Relaxed point defects in Li3MgAl7ZnTe8Sb4 (P1)

Each is one defect in a periodic cell, named by the atoms that it adds and removes. Nearby atoms may have rearranged, and its site needn't be the most stable one. Unless it was free, the lattice is the bulk crystal's, which may come from another functional.

Zn in place of one Te atom (Al14Li6Mg2Sb8Te15Zn3, charge -2), relaxed in r2SCAN+rVV10:
48
Lattice="-8.6227 -0.0005 7.1721 8.6242 -0.0066 7.174 2.1654 11.4946 -0.0055" pbc="T T T"
Te -0.038 8.918 2.402
Sb 2.107 5.138 2.456
Te -0.014 1.324 2.636
Te 4.308 8.891 2.594
Al -0.065 6.483 3.302
Zn -2.166 2.694 3.406
Al 2.077 2.653 3.421
Al 4.293 6.373 3.365
Li 2.078 10.203 3.476
Li 6.44 10.244 3.76
Te -6.488 2.637 6.048
Sb -4.329 6.427 6.04
Sb 4.254 6.415 6.039
Sb -0.065 6.45 6.025
Te -2.113 2.647 6.092
Te 2.022 2.706 6.069
Te 6.585 2.774 6.113
Te 2.056 10.133 6.217
Te -2.182 10.15 6.219
Zn 6.424 10.323 6.543
Mg 4.349 1.334 6.838
Al 8.467 9.002 6.847
Al -6.495 5.144 6.935
Al 2.103 5.186 6.932
Al 4.425 8.963 6.889
Al -2.19 5.127 6.956
Al 6.458 5.233 6.968
Li -0.016 1.221 7.109
Mg -4.29 1.335 7.146
Li 8.61 1.269 7.101
Al -4.357 8.864 7.133
Al -0.017 8.869 7.131
Sb -2.19 5.113 9.62
Sb 2.125 5.124 9.629
Sb 6.437 5.123 9.647
Te 4.256 8.867 9.601
Te -0.006 1.32 9.818
Te 4.292 1.337 9.753
Te -0.057 8.911 9.765
Te -4.332 1.333 9.926
Al 2.143 2.612 10.537
Al -0.053 6.384 10.536
Al 4.296 6.436 10.494
Zn -2.096 2.727 10.647
Li 6.41 10.179 10.577
Li 2.189 10.209 10.664
Sb 0.021 6.439 13.21
Te 2.222 10.168 13.397

Zn in place of one Te atom (Al14Li6Mg2Sb8Te15Zn3, charge -4), loosely relaxed in r2SCAN+rVV10:
48
Lattice="-8.6227 -0.0005 7.1721 8.6242 -0.0066 7.174 2.1654 11.4946 -0.0055" pbc="T T T"
Sb 2.115 5.131 2.514
Te 4.16 8.827 2.471
Te -0.068 8.931 2.535
Te 0.004 1.327 2.666
Al -0.072 6.47 3.346
Al 2.104 2.642 3.478
Zn -2.121 2.733 3.452
Al 4.292 6.394 3.46
Li -2.203 10.149 3.618
Li 2.089 10.216 3.582
Zn 6.256 10.359 5.313
Te 2.24 2.617 6.127
Te -6.545 2.674 6.08
Te -2.04 2.711 6.129
Sb -4.36 6.396 6.058
Sb -0.018 6.405 6.05
Sb 4.304 6.547 6.139
Sb 8.55 6.616 6.144
Te 6.44 2.629 6.177
Te 2.355 10.152 6.288
Te -2.165 10.121 6.358
Al 2.19 5.15 6.929
Al 6.451 5.149 6.913
Mg -4.281 1.375 7.014
Al -6.599 5.212 6.967
Al -2.185 5.19 7.042
Al -4.549 8.898 7.014
Al 0.196 8.892 7.031
Al 7.773 9.376 6.999
Mg 4.42 0.719 7.126
Li 8.584 1.238 7.095
Li 0.073 1.266 7.098
Al 4.964 9.153 7.065
Sb 6.443 5.116 9.622
Sb -2.184 5.119 9.711
Sb 2.117 5.116 9.651
Te 0.091 8.836 9.653
Te -0.006 1.327 9.828
Te -4.33 1.415 9.787
Te 4.293 8.868 9.751
Te 4.299 1.31 9.958
Li -2.189 10.154 9.954
Al 4.306 6.4 10.533
Al 2.12 2.63 10.592
Al -0.041 6.393 10.639
Zn -2.117 2.698 10.713
Li 2.175 10.225 10.746
Te 1.932 10.148 13.437

Zn in place of one Te atom (Al14Li6Mg2Sb8Te15Zn3, charge +3, atomic moments summing to 0.5 μB), loosely relaxed in r2SCAN+rVV10:
48
Lattice="-8.6227 -0.0005 7.1721 8.6242 -0.0066 7.174 2.1654 11.4946 -0.0055" pbc="T T T"
Sb 2.152 5.136 2.375
Te 0 8.938 2.453
Te 4.236 8.939 2.48
Te -0.034 1.393 2.603
Al 4.314 6.433 3.195
Al 2.106 2.659 3.327
Al 0.028 6.386 3.334
Li 2.18 10.356 3.433
Zn -2.133 2.676 3.459
Sb 4.302 6.362 5.897
Te -6.498 2.693 6.025
Te 1.972 2.707 5.982
Te 6.636 2.773 6.013
Sb -4.289 6.485 5.994
Sb -0.035 6.5 5.999
Te -2.094 2.732 6.067
Te -2.163 10.269 6.124
Te 2.055 10.293 6.143
Al -6.423 5.167 6.877
Al -2.162 5.188 6.933
Al 2.096 5.184 6.879
Al 6.511 5.234 6.92
Al -4.264 8.923 7.041
Al -0.06 8.939 7.033
Li 8.64 1.405 7.141
Mg -4.274 1.454 7.138
Al 3.67 8.569 7.122
Al 9.265 8.605 7.134
Li -0.05 1.368 7.17
Mg 4.324 2.118 7.185
Zn 6.426 7.748 8.323
Sb 2.134 5.121 9.555
Sb -2.164 5.15 9.579
Sb 6.465 5.167 9.597
Te 4.219 8.907 9.631
Te 0.012 8.962 9.647
Te -0.012 1.355 9.809
Te 4.295 1.396 9.798
Te -4.313 1.361 9.911
Al -0.023 6.451 10.355
Li -2.201 10.232 10.449
Zn -2.116 2.751 10.533
Al 4.267 6.362 10.507
Al 2.088 2.654 10.551
Li 2.08 10.337 10.639
Li 6.407 10.332 10.554
Sb 0.045 6.407 13.056
Te 2.266 10.316 13.332

Zn in place of one Te atom (Al14Li6Mg2Sb8Te15Zn3, charge -3, atomic moments summing to 0.3 μB), relaxed in r2SCAN+rVV10:
48
Lattice="-8.6227 -0.0005 7.1721 8.6242 -0.0066 7.174 2.1654 11.4946 -0.0055" pbc="T T T"
Sb 2.119 5.134 2.476
Te -0.004 8.899 2.491
Te 4.3 8.88 2.532
Te -0.012 1.324 2.639
Al -0.054 6.461 3.342
Al 2.092 2.645 3.422
Zn -2.162 2.707 3.409
Al 4.3 6.396 3.389
Li 2.129 10.203 3.519
Sb -0.054 6.426 6.045
Te -6.52 2.647 6.055
Te -2.091 2.657 6.094
Te 2.058 2.695 6.077
Te 6.561 2.746 6.118
Sb -4.329 6.394 6.052
Sb 4.276 6.461 6.067
Te -2.181 10.143 6.196
Te 2.153 10.12 6.24
Zn 6.423 10.367 6.217
Mg 4.35 1.263 6.891
Al -6.525 5.163 6.949
Al 2.134 5.186 6.935
Al 8.306 9.072 6.936
Al -2.183 5.13 6.999
Al 6.464 5.217 6.952
Al 4.594 9.016 6.963
Li 0.003 1.21 7.1
Li 8.593 1.235 7.096
Mg -4.296 1.337 7.086
Al -4.395 8.866 7.079
Al 0.033 8.884 7.08
Sb 2.112 5.129 9.638
Sb 6.443 5.126 9.642
Sb -2.184 5.109 9.662
Te 4.229 8.846 9.675
Te -0.068 8.91 9.707
Te -0.01 1.311 9.816
Te 4.281 1.351 9.787
Te -4.338 1.353 9.855
Al 4.294 6.411 10.524
Al 2.122 2.624 10.552
Al -0.054 6.418 10.558
Li 6.409 10.165 10.555
Zn -2.116 2.702 10.65
Li 2.135 10.195 10.691
Li -2.213 10.24 10.797
Sb 0.002 6.499 13.239
Te 2.139 10.142 13.409

Zn in place of one Sb atom (Al14Li6Mg2Sb7Te16Zn3, charge +3), relaxed in r2SCAN+rVV10:
48
Lattice="-8.6227 -0.0005 7.1721 8.6242 -0.0066 7.174 2.1654 11.4946 -0.0055" pbc="T T T"
Sb 2.103 5.087 2.432
Te 4.443 8.825 2.474
Te 0.049 8.925 2.515
Te -0.018 1.312 2.706
Al -0.047 6.458 3.312
Al 2.076 2.631 3.444
Zn -2.117 2.702 3.447
Al 4.097 6.479 3.412
Li -2.183 10.166 3.403
Li 2.249 10.184 3.462
Sb -4.393 6.427 6.027
Sb 0.013 6.425 6.041
Sb 4.344 6.419 6.05
Te -6.597 2.648 6.076
Te 2.119 2.667 6.083
Te -2.076 2.642 6.158
Te 6.544 2.672 6.2
Te -2.174 10.144 6.169
Te 2.143 10.159 6.185
Te 6.451 10.186 6.219
Al -2.197 5.137 6.651
Al -6.521 5.126 6.921
Al 2.167 5.144 6.919
Li 0.036 1.245 7.043
Mg -4.342 1.352 7.014
Al 6.444 5.135 7.029
Al -4.37 8.879 7.032
Al 0.014 8.876 7.05
Al 4.271 8.885 7.086
Al 8.634 8.887 7.078
Li 8.613 1.233 7.197
Mg 4.315 1.357 7.173
Zn -2.091 5.095 9.532
Sb 2.165 5.088 9.603
Te -0.026 1.467 9.715
Sb 6.451 5.111 9.673
Te -0.111 8.866 9.67
Te 4.223 8.912 9.695
Te -4.325 1.474 9.796
Te 4.31 1.333 9.939
Al 4.322 6.444 10.481
Al 2.134 2.625 10.612
Al 0.194 6.505 10.595
Li 2.082 10.325 10.613
Li -2.166 10.355 10.667
Zn -2.131 2.379 10.833
Sb -0.063 6.416 13.227
Te 2.133 10.181 13.357

Zn in place of one Sb atom (Al14Li6Mg2Sb7Te16Zn3, charge -1), relaxed in r2SCAN+rVV10:
48
Lattice="-8.6227 -0.0005 7.1721 8.6242 -0.0066 7.174 2.1654 11.4946 -0.0055" pbc="T T T"
Sb 2.145 5.24 2.475
Te -0.096 8.929 2.466
Te 0.182 1.348 2.606
Te 4.166 9.006 2.557
Al -0.086 6.42 3.269
Zn -1.997 2.679 3.352
Al 2.252 2.749 3.368
Al 4.4 6.468 3.352
Li -2.252 10.168 3.523
Li 2.018 10.291 3.549
Sb -0.061 6.341 5.95
Te -2.035 2.604 5.987
Te -6.441 2.686 6.037
Te 2.131 2.685 6.043
Sb -4.281 6.418 6.028
Te 6.611 2.738 6.128
Sb 4.289 6.449 6.062
Te 6.394 10.161 6.119
Te -2.2 10.178 6.311
Te 2.01 10.151 6.331
Mg 4.381 1.372 7.01
Al -2.15 5.033 7.02
Al -6.438 5.191 6.979
Al 2.128 5.186 6.952
Al 8.588 8.85 7.022
Li 8.688 1.291 7.091
Mg -4.216 1.434 7.146
Al 6.419 5.177 7.066
Al -0.084 8.692 7.139
Al -4.421 8.845 7.124
Al 4.202 8.868 7.112
Li 0.017 1.326 7.165
Zn -2.495 5.208 9.411
Sb 2.126 5.041 9.634
Sb 6.366 5.126 9.692
Te -0.318 8.345 9.719
Te 4.167 8.927 9.723
Te 4.446 1.24 9.792
Te 0.098 1.32 9.871
Te -3.974 1.813 9.881
Li -2.159 10.385 10.431
Al 2.299 2.553 10.529
Al 4.217 6.422 10.534
Li 1.83 10.071 10.55
Al -0.282 5.744 10.612
Zn -1.451 3.297 10.729
Sb -0.035 6.36 13.247
Te 2.093 10.161 13.32

Al in place of one Te atom (Al15Li6Mg2Sb8Te15Zn2, charge +1), relaxed in r2SCAN+rVV10:
48
Lattice="-8.6227 -0.0005 7.1721 8.6242 -0.0066 7.174 2.1654 11.4946 -0.0055" pbc="T T T"
Al 3.333 8.352 2.106
Te 0.565 8.814 2.379
Sb 2.271 5.14 2.462
Te 0.072 1.409 2.581
Al 2.229 2.625 3.394
Al 0.058 6.322 3.351
Li -1.911 10.21 3.441
Zn -2.076 2.738 3.481
Al 4.368 6.553 3.565
Li 1.968 10.658 3.913
Te 2.096 2.67 6.045
Sb -4.325 6.429 5.95
Sb -0.042 6.393 6.036
Te -6.535 2.678 6.09
Te -2.103 2.684 6.128
Te 6.523 2.652 6.088
Sb 4.313 6.378 6.195
Te -2.225 10.154 6.215
Te 6.414 10.156 6.251
Te 2.11 10.143 6.48
Al -6.443 5.18 6.931
Al -4.573 8.929 6.894
Al 8.693 8.87 6.88
Al 2.108 5.142 6.986
Al 6.489 5.088 7.011
Al -2.226 5.163 6.993
Li 8.597 1.256 7.064
Mg -4.306 1.365 7.106
Mg 4.324 1.4 7.128
Al -0.096 8.799 7.138
Li -0.011 1.355 7.151
Al 4.298 8.815 7.219
Sb 2.149 5.124 9.646
Sb 6.516 5.127 9.646
Sb -2.267 5.132 9.665
Te -0.217 8.84 9.736
Te 0.02 1.411 9.813
Te 4.445 8.917 9.799
Te -4.293 1.221 9.881
Te 4.36 1.353 9.894
Li 2.088 10.222 10.271
Al -0.064 6.328 10.501
Al 4.347 6.38 10.462
Al 2.155 2.639 10.605
Zn -2.143 2.703 10.611
Li -2.444 10.073 10.658
Te 2.024 10.272 13.032
Sb -0.023 6.371 13.192

Al in place of one Te atom (Al15Li6Mg2Sb8Te15Zn2, charge +3), relaxed in r2SCAN+rVV10:
48
Lattice="-8.6227 -0.0005 7.1721 8.6242 -0.0066 7.174 2.1654 11.4946 -0.0055" pbc="T T T"
Sb 2.125 5.139 2.499
Te 4.284 8.93 2.541
Te -0.011 8.863 2.584
Te 0.098 1.214 2.736
Zn -2.033 2.614 3.243
Al -0.101 6.353 3.299
Al 4.2 6.488 3.403
Al 2.096 2.7 3.503
Li -2.163 10.123 3.576
Li 2.137 10.134 3.594
Sb -4.299 6.379 6.03
Sb -0.048 6.371 6.037
Sb 4.311 6.389 6.063
Te -2.104 2.6 6.218
Te -6.575 2.656 6.224
Te 2.109 2.662 6.178
Te 6.473 10.081 6.197
Te -2.171 10.168 6.322
Te 2.16 10.166 6.314
Al 6.441 4.905 6.728
Al -6.469 5.183 6.999
Al -2.184 5.158 7.009
Al 2.143 5.186 6.988
Al -4.368 8.824 7.113
Al 0.024 8.817 7.123
Li 8.601 1.137 7.21
Al 4.282 8.811 7.155
Al 8.627 8.785 7.164
Mg 4.01 1.07 7.343
Mg -4.366 1.31 7.267
Li 0.034 1.197 7.357
Zn -1.997 2.8 8.841
Sb 6.458 4.986 9.483
Sb 2.16 5.138 9.661
Te 0.009 8.932 9.722
Sb -2.157 5.306 9.77
Te 4.332 8.839 9.752
Te 4.268 1.279 10.043
Te -4.119 1.552 10.213
Te -0.207 1.534 10.348
Al 4.385 6.33 10.477
Al 0.091 6.492 10.584
Li -2.159 10.234 10.604
Al 2.17 2.739 10.742
Li 2.176 10.172 10.658
Al -2.159 3.222 11.638
Sb -0.028 6.358 13.239
Te 2.105 10.086 13.388

Al in place of one Te atom (Al15Li6Mg2Sb8Te15Zn2, charge +5), relaxed in r2SCAN+rVV10:
48
Lattice="-8.6227 -0.0005 7.1721 8.6242 -0.0066 7.174 2.1654 11.4946 -0.0055" pbc="T T T"
Te -0.479 8.807 2.116
Sb 2.26 5.194 2.419
Te 4.075 8.988 2.481
Te 0.017 1.457 2.641
Al 4.444 6.511 3.172
Al 0.093 6.393 3.333
Li 1.867 10.358 3.264
Al 2.175 2.712 3.353
Zn -2.154 2.485 3.594
Te 6.645 2.674 5.967
Te 2.052 2.909 5.99
Sb -4.138 6.522 6.019
Sb 4.653 6.534 5.973
Sb 0.103 6.625 6
Te 1.95 10.406 6.01
Te -6.452 2.71 6.061
Te -2.023 2.736 6.149
Te -2.193 10.343 6.102
Al -6.255 5.173 6.906
Al -2.001 5.215 6.934
Al 2.286 5.344 6.918
Al 6.823 5.005 6.998
Al 3.203 8.448 6.994
Al 9.375 8.577 7.003
Al -0.107 9.066 7.02
Al -4.219 8.967 7.057
Li 0.11 1.427 7.175
Mg -4.244 1.488 7.191
Li 8.683 1.455 7.194
Mg 4.334 2.156 7.228
Al 5.994 7.391 8.398
Te 3.985 8.783 9.478
Sb 2.149 5.06 9.564
Sb -2.091 5.15 9.572
Te -0.071 8.983 9.64
Sb 6.527 5.052 9.693
Te 0.014 1.322 9.808
Te 4.294 1.36 9.808
Te -4.292 1.357 9.951
Al 0.029 6.467 10.322
Zn -2.092 2.736 10.465
Li -2.317 10.234 10.497
Al 2.098 2.606 10.594
Al 4.223 6.28 10.576
Li 6.106 10.341 10.571
Li 1.925 10.376 10.724
Sb 0.19 6.351 13.017
Te 2.33 10.363 13.361

Al in place of one Te atom (Al15Li6Mg2Sb8Te15Zn2, charge -1), relaxed in r2SCAN+rVV10:
48
Lattice="-8.6227 -0.0005 7.1721 8.6242 -0.0066 7.174 2.1654 11.4946 -0.0055" pbc="T T T"
Sb 2.118 5.122 2.464
Te -0.022 8.899 2.456
Te -0.015 1.303 2.643
Te 4.257 8.849 2.588
Al -0.049 6.447 3.326
Al 2.063 2.644 3.424
Zn -2.15 2.677 3.424
Al 4.311 6.338 3.367
Li -2.201 10.179 3.441
Li 2.091 10.215 3.499
Sb -4.306 6.397 6.043
Sb -0.048 6.422 6.038
Sb 4.28 6.377 6.042
Te -6.495 2.627 6.065
Te -2.11 2.626 6.099
Te 2.005 2.698 6.075
Te 6.6 2.743 6.121
Te -2.166 10.137 6.246
Te 2.074 10.129 6.229
Al 6.466 10.274 6.592
Mg 4.332 1.434 6.927
Al -6.467 5.127 6.949
Al 8.602 8.905 6.937
Al -2.172 5.099 6.967
Al 2.117 5.172 6.956
Al 6.472 5.197 6.995
Al 4.345 8.883 6.953
Li -0.028 1.222 7.135
Li 8.617 1.254 7.121
Al -4.335 8.825 7.133
Al 0.002 8.838 7.135
Mg -4.291 1.335 7.154
Sb -2.17 5.096 9.627
Sb 2.142 5.105 9.644
Te 4.274 8.852 9.64
Sb 6.454 5.1 9.664
Te 0.001 1.305 9.832
Te 4.297 1.322 9.797
Te 0.01 8.879 9.766
Te -4.326 1.368 9.936
Al -0.037 6.36 10.538
Al 4.314 6.404 10.508
Li -2.194 10.23 10.498
Al 2.138 2.601 10.561
Zn -2.073 2.72 10.657
Li 2.208 10.215 10.677
Sb 0.028 6.396 13.215
Te 2.246 10.152 13.404

Al in place of one Te atom (Al15Li6Mg2Sb8Te15Zn2, charge -3), relaxed in r2SCAN+rVV10:
48
Lattice="-8.6227 -0.0005 7.1721 8.6242 -0.0066 7.174 2.1654 11.4946 -0.0055" pbc="T T T"
Sb 2.141 5.127 2.513
Te 4.212 8.83 2.482
Te -0.021 8.913 2.549
Te 0.002 1.331 2.656
Al -0.047 6.439 3.349
Al 4.318 6.391 3.441
Al 2.109 2.636 3.46
Zn -2.118 2.729 3.451
Li -2.199 10.165 3.515
Li 2.138 10.231 3.543
Al 6.458 10.238 5.634
Sb -4.316 6.37 6.041
Sb -0.017 6.382 6.047
Te 2.175 2.639 6.113
Te -6.564 2.675 6.08
Te -2.055 2.68 6.12
Sb 4.307 6.501 6.118
Te 6.45 2.653 6.165
Te 2.238 10.145 6.249
Te -2.154 10.12 6.282
Al 2.185 5.148 6.938
Al 6.459 5.148 6.936
Mg -4.3 1.371 7.02
Al -2.165 5.147 7.039
Al -6.524 5.185 6.983
Al -4.441 8.841 7.044
Al 4.732 9.084 7.038
Al 8.198 9.113 7.032
Mg 4.351 0.944 7.115
Li 0.043 1.248 7.113
Li 8.565 1.243 7.102
Al 0.133 8.847 7.056
Sb 2.124 5.126 9.649
Sb 6.458 5.115 9.627
Sb -2.165 5.113 9.706
Te 0.026 8.871 9.667
Te 4.284 8.866 9.721
Te -0.01 1.326 9.834
Te -4.329 1.417 9.783
Te 4.296 1.334 9.942
Li -2.216 10.211 10.167
Al 4.319 6.396 10.515
Al 2.109 2.638 10.588
Al -0.033 6.415 10.603
Zn -2.122 2.697 10.702
Li 2.157 10.216 10.703
Sb -0.017 6.508 13.288
Te 2.084 10.137 13.412

Al in place of one Te atom (Al15Li6Mg2Sb8Te15Zn2, charge +4, atomic moments summing to 0.4 μB), loosely relaxed in r2SCAN+rVV10:
48
Lattice="-8.6227 -0.0005 7.1721 8.6242 -0.0066 7.174 2.1654 11.4946 -0.0055" pbc="T T T"
Sb 2.178 5.149 2.382
Te -0.083 8.933 2.413
Te 4.195 8.944 2.485
Te -0.015 1.414 2.595
Al 4.338 6.444 3.199
Al 2.125 2.676 3.336
Al 0.061 6.376 3.358
Li 2.142 10.377 3.404
Zn -2.125 2.584 3.515
Sb 4.35 6.364 5.915
Te -6.498 2.723 6.026
Te 1.979 2.743 5.983
Te 6.648 2.688 5.993
Sb -4.269 6.497 6.005
Sb -0.027 6.528 6.011
Te -2.084 2.742 6.095
Te -2.172 10.294 6.133
Te 2.005 10.334 6.108
Al 6.54 5.101 6.911
Al -6.41 5.187 6.885
Al -2.144 5.2 6.945
Al 2.109 5.209 6.888
Al -4.245 8.931 7.049
Al -0.082 8.968 7.044
Li 8.685 1.393 7.145
Mg -4.284 1.478 7.148
Al 3.538 8.552 7.061
Al 9.335 8.607 7.119
Li -0.021 1.386 7.17
Mg 4.314 2.06 7.153
Al 6.411 7.637 8.339
Sb -2.15 5.149 9.59
Sb 2.112 5.135 9.56
Sb 6.478 5.147 9.609
Te 4.248 8.877 9.552
Te -0.002 8.988 9.658
Te 0.008 1.343 9.801
Te 4.293 1.43 9.788
Te -4.311 1.367 9.916
Al -0.033 6.481 10.366
Zn -2.102 2.736 10.503
Al 4.246 6.331 10.529
Li -2.24 10.244 10.46
Al 2.08 2.671 10.556
Li 2.089 10.332 10.625
Li 6.339 10.401 10.587
Sb 0.027 6.418 13.078
Te 2.305 10.322 13.31

Al in place of one Zn atom (Al29Li12Mg4Sb16Te32Zn3, charge +1), relaxed in r2SCAN+rVV10:
96
Lattice="0.0015 -0.0071 14.3461 6.4573 -11.4942 -7.1667 17.2469 -0.0061 0.0018" pbc="T T T"
Te 6.468 -10.171 -4.507
Te 19.36 -10.153 -4.46
Te 10.762 -10.129 -4.468
Te 15.059 -10.146 -4.489
Al 8.528 -8.814 -3.739
Al 12.945 -8.784 -3.704
Al 17.225 -8.813 -3.735
Zn 21.586 -8.792 -3.707
Te 8.539 -8.803 -1.086
Te 12.968 -8.814 -1.062
Te 17.163 -8.801 -1.084
Te 21.602 -8.841 -1.056
Sb 6.426 -5.084 -1.137
Sb 10.761 -5.071 -1.131
Sb 15.064 -5.071 -1.128
Sb 19.401 -5.086 -1.136
Al 4.284 -6.368 -0.173
Al 8.594 -6.304 -0.195
Al 12.909 -6.301 -0.17
Al 17.237 -6.303 -0.194
Mg 10.733 -10.159 -0.058
Al 2.093 -2.643 -0.083
Al 6.475 -2.644 -0.083
Al 10.728 -2.625 -0.078
Al 15.103 -2.622 -0.072
Li 6.44 -10.204 -0.019
Li 15.083 -10.219 -0.031
Mg 19.398 -10.124 -0.042
Sb 4.287 -6.386 2.482
Sb 8.591 -6.363 2.481
Sb 12.91 -6.384 2.48
Sb 17.223 -6.364 2.483
Te 2.116 -2.606 2.524
Te 6.455 -2.588 2.525
Te 10.736 -2.605 2.53
Te 15.078 -2.587 2.536
Te 6.453 -10.174 2.667
Te 15.077 -10.174 2.653
Te 19.375 -10.152 2.722
Te 10.755 -10.147 2.7
Al 6.412 -5.085 3.341
Al 10.77 -5.099 3.34
Al 15.047 -5.083 3.336
Al 19.408 -5.103 3.344
Al 8.558 -8.86 3.404
Al 17.188 -8.86 3.408
Zn 12.963 -8.796 3.441
Li 4.275 -1.293 3.44
Zn 21.587 -8.797 3.465
Li 8.605 -1.264 3.488
Li 12.894 -1.292 3.456
Li 17.24 -1.264 3.49
Sb 6.424 -5.088 6.035
Sb 10.775 -5.084 6.041
Sb 15.052 -5.085 6.039
Sb 19.404 -5.091 6.035
Te 8.54 -8.811 6.077
Te 12.982 -8.844 6.106
Te 17.159 -8.816 6.08
Te 21.605 -8.845 6.118
Te 4.288 -1.342 6.203
Te 8.6 -1.327 6.221
Te 12.912 -1.33 6.222
Te 17.225 -1.324 6.226
Al 8.6 -6.315 6.949
Al 17.233 -6.317 6.946
Al 4.285 -6.373 6.993
Al 12.91 -6.377 6.96
Li 15.059 -10.203 7.139
Mg 10.768 -10.131 7.063
Mg 19.393 -10.119 7.112
Al 2.094 -2.653 7.092
Al 6.476 -2.655 7.093
Al 10.732 -2.645 7.089
Al 15.099 -2.643 7.093
Li 6.446 -10.199 7.15
Sb 4.291 -6.391 9.65
Sb 8.587 -6.358 9.634
Sb 17.226 -6.359 9.631
Sb 12.917 -6.345 9.647
Te 2.113 -2.614 9.699
Te 6.459 -2.583 9.701
Te 10.747 -2.628 9.698
Te 15.071 -2.602 9.704
Al 6.409 -5.077 10.514
Al 10.741 -5.098 10.534
Al 15.083 -5.076 10.536
Al 19.415 -5.104 10.519
Li 4.269 -1.289 10.613
Li 12.893 -1.293 10.622
Li 8.622 -1.261 10.655
Li 17.234 -1.268 10.658
Te 4.286 -1.336 13.385
Te 8.602 -1.316 13.397
Te 12.914 -1.33 13.388
Te 17.229 -1.318 13.395

Zn in place of one Li atom (Al28Li11Mg4Sb16Te32Zn5, charge +1), relaxed in r2SCAN+rVV10:
96
Lattice="0.0015 -0.0071 14.3461 6.4573 -11.4942 -7.1667 17.2469 -0.0061 0.0018" pbc="T T T"
Te 6.452 -10.168 -4.507
Te 15.073 -10.173 -4.517
Te 10.751 -10.148 -4.453
Te 19.39 -10.145 -4.45
Al 8.559 -8.864 -3.763
Al 17.19 -8.871 -3.769
Zn 12.957 -8.788 -3.716
Zn 21.598 -8.779 -3.707
Te 8.535 -8.803 -1.097
Te 12.983 -8.844 -1.059
Te 17.166 -8.815 -1.099
Te 21.612 -8.841 -1.054
Sb 6.428 -5.097 -1.129
Sb 10.782 -5.104 -1.133
Sb 15.055 -5.09 -1.137
Sb 19.4 -5.092 -1.137
Al 4.276 -6.376 -0.171
Al 12.926 -6.382 -0.173
Al 8.606 -6.319 -0.194
Al 17.23 -6.323 -0.211
Mg 10.762 -10.115 -0.068
Mg 19.398 -10.117 -0.066
Al 2.091 -2.656 -0.074
Al 6.436 -2.655 -0.108
Al 10.773 -2.665 -0.11
Al 15.115 -2.656 -0.073
Li 6.448 -10.205 -0.019
Li 15.074 -10.2 -0.033
Sb 4.298 -6.387 2.484
Sb 8.592 -6.367 2.484
Sb 12.933 -6.423 2.487
Sb 17.205 -6.42 2.474
Te 2.11 -2.639 2.532
Te 6.475 -2.565 2.496
Te 10.738 -2.627 2.492
Te 15.082 -2.604 2.536
Te 15.068 -10.266 2.684
Te 6.457 -10.181 2.666
Te 10.736 -10.155 2.698
Te 19.399 -10.162 2.706
Al 6.421 -5.064 3.329
Al 10.789 -5.121 3.328
Al 15.052 -5.1 3.34
Al 19.394 -5.139 3.338
Al 8.553 -8.861 3.412
Al 17.222 -8.906 3.436
Li 4.27 -1.3 3.441
Li 12.891 -1.297 3.442
Zn 12.924 -8.826 3.487
Zn 21.608 -8.793 3.471
Li 8.631 -1.257 3.479
Li 17.242 -1.268 3.486
Sb 6.426 -5.073 6.036
Sb 10.781 -5.083 6.03
Sb 15.057 -5.096 6.034
Sb 19.395 -5.099 6.029
Te 8.541 -8.805 6.078
Te 12.975 -8.845 6.129
Te 17.171 -8.831 6.087
Te 21.611 -8.84 6.122
Te 4.289 -1.334 6.222
Te 8.605 -1.304 6.227
Te 12.91 -1.338 6.224
Te 17.227 -1.325 6.224
Al 8.605 -6.31 6.949
Al 4.283 -6.365 6.993
Al 12.915 -6.367 6.995
Al 17.23 -6.322 6.97
Li 15.067 -10.196 7.147
Mg 10.758 -10.119 7.13
Mg 19.409 -10.123 7.134
Al 2.094 -2.659 7.088
Al 15.109 -2.658 7.092
Al 6.482 -2.629 7.071
Al 10.722 -2.639 7.065
Li 6.45 -10.208 7.152
Sb 8.593 -6.373 9.632
Sb 4.3 -6.367 9.651
Sb 12.912 -6.378 9.652
Sb 17.221 -6.385 9.65
Te 2.129 -2.624 9.696
Te 6.463 -2.552 9.728
Te 10.75 -2.595 9.721
Te 15.076 -2.601 9.701
Al 6.438 -5.102 10.533
Al 10.764 -5.137 10.532
Al 15.052 -5.095 10.515
Al 19.399 -5.116 10.519
Li 4.237 -1.263 10.638
Zn 8.629 -1.312 10.644
Li 12.93 -1.277 10.636
Li 17.244 -1.276 10.658
Te 8.611 -1.335 13.332
Te 4.275 -1.33 13.384
Te 12.932 -1.333 13.385
Te 17.23 -1.332 13.397
